Relaxed structures: Fm-3m Ag(110) on Cmc21 HfGeTe4(010)

4 cells of Ag(110) on 1 of HfGeTe4(010), with [001] along [100]; the film is strained by −2.5% and −4.4% in the plane and +4.0% along its normal. The learned potential PET-MAD placed the film on the substrate, for up to three pairs of terminations. DFT then relaxed up to 6 Å on each side of the interface, with the rest of the substrate held and the rest of the film rigid, and the same atoms of each slab alone.

The interface (32 Ag, 6 Ge, 6 Hf and 24 Te atoms), relaxed in r2SCAN+rVV10:
68
Lattice="3.9803 0 0 0 11.0356 0 0 0 50.4" pbc="T T F"
Te 0.003 10.693 7.585
Te 0.002 2.099 8.83
Te 1.984 8.017 9.173
Hf 1.988 0.031 9.712
Te 1.99 4.679 10.838
Ge 3.978 7.636 10.937
Ge 1.988 2.111 11.615
Te 3.98 10.209 11.719
Hf 0 5.528 12.839
Te 0 2.525 13.362
Te 1.99 7.589 13.671
Te 1.99 5.193 15.005
Te 1.99 10.711 15.622
Te 1.99 2.071 16.956
Te 0 8.043 17.264
Hf 0 0.01 17.788
Te 0 4.68 18.936
Ge 1.99 7.607 19.01
Ge 0 2.09 19.714
Te 1.99 10.198 19.788
Hf 1.99 5.528 20.936
Te 1.99 2.525 21.46
Te 0 7.589 21.768
Te 0 5.193 23.102
Te 0 10.711 23.719
Te 0 2.071 25.053
Te 1.99 8.043 25.361
Hf 1.99 11.024 25.847
Te 1.991 4.727 27.149
Ge 0 7.655 27.167
Ge 1.99 2.074 27.687
Te 0 10.235 27.859
Hf 0 5.589 29.192
Te 0 2.361 29.463
Te 1.99 7.722 29.828
Te 1.991 4.425 31.092
Ag 0.001 8.186 32.066
Ag 0.001 10.931 32.242
Ag 0.001 2.591 32.523
Ag 0.001 5.517 32.652
Ag 1.991 9.537 33.654
Ag 1.992 1.22 33.876
Ag 1.991 6.857 33.928
Ag 1.991 4.014 34.061
Ag 0.001 8.19 35.309
Ag 0.002 10.904 35.317
Ag 0.001 2.626 35.45
Ag 0.001 5.431 35.503
Ag 1.992 9.546 36.824
Ag 1.992 1.245 36.883
Ag 1.992 4.021 36.95
Ag 1.992 6.817 36.914
Ag 0.002 2.649 38.406
Ag 0.002 5.408 38.406
Ag 0.002 8.167 38.406
Ag 0.002 10.926 38.406
Ag 1.99 1.274 39.894
Ag 1.99 4.032 39.894
Ag 1.99 6.791 39.894
Ag 1.99 9.55 39.894
Ag 3.979 2.649 41.429
Ag 3.979 5.408 41.429
Ag 3.979 8.167 41.429
Ag 3.979 10.925 41.429
Ag 1.986 1.269 42.849
Ag 1.986 4.028 42.849
Ag 1.986 6.787 42.849
Ag 1.986 9.546 42.849

The slab of Cmc21 HfGeTe4(010) alone (6 Ge, 6 Hf and 24 Te atoms), relaxed in r2SCAN+rVV10:
36
Lattice="3.9803 0 0 0 11.0356 0 0 0 38.4" pbc="T T F"
Te 0.003 10.693 7.428
Te 0.002 2.099 8.674
Te 1.984 8.017 9.016
Hf 1.988 0.031 9.555
Te 1.99 4.679 10.681
Ge 3.978 7.636 10.78
Ge 1.988 2.111 11.458
Te 3.98 10.209 11.563
Hf 0 5.528 12.682
Te 0 2.525 13.206
Te 1.99 7.589 13.514
Te 1.99 5.193 14.848
Te 1.99 10.711 15.465
Te 1.99 2.071 16.799
Te 0 8.043 17.107
Hf 0 0.01 17.631
Te 0 4.68 18.779
Ge 1.99 7.607 18.854
Ge 0 2.09 19.557
Te 1.99 10.198 19.631
Hf 1.99 5.528 20.78
Te 1.99 2.525 21.303
Te 0 7.589 21.611
Te 0 5.193 22.945
Te 0 10.711 23.562
Te 0 2.071 24.897
Te 1.99 8.043 25.205
Hf 1.99 0.011 25.731
Te 1.99 4.673 26.866
Ge 0 7.621 26.952
Ge 1.99 2.096 27.664
Te 0 10.201 27.731
Hf 0 5.54 28.861
Te 0 2.513 29.42
Te 1.99 7.595 29.747
Te 1.99 5.166 30.998

The strained slab of Fm-3m Ag(110) alone (32 Ag atoms), relaxed in r2SCAN+rVV10:
32
Lattice="3.9803 0 0 0 11.0356 0 0 0 24" pbc="T T F"
Ag 3.979 2.645 6.803
Ag 3.979 5.403 6.804
Ag 3.979 8.162 6.804
Ag 3.979 10.921 6.803
Ag 1.991 1.265 8.224
Ag 1.991 4.024 8.226
Ag 1.99 6.783 8.225
Ag 1.991 9.542 8.225
Ag 0.002 2.647 9.762
Ag 0.002 5.405 9.763
Ag 0.002 8.164 9.762
Ag 0.002 10.923 9.762
Ag 1.993 9.542 11.249
Ag 1.993 1.266 11.251
Ag 1.993 4.025 11.251
Ag 1.993 6.783 11.251
Ag 0.004 2.645 12.754
Ag 0.004 5.404 12.754
Ag 0.004 8.163 12.754
Ag 0.004 10.921 12.754
Ag 1.992 1.269 14.243
Ag 1.992 4.028 14.243
Ag 1.992 6.787 14.243
Ag 1.992 9.546 14.243
Ag 0 2.644 15.777
Ag 0 5.403 15.777
Ag 0 8.162 15.777
Ag 0 10.921 15.777
Ag 1.988 1.265 17.197
Ag 1.988 4.024 17.197
Ag 1.988 6.783 17.197
Ag 1.988 9.542 17.197
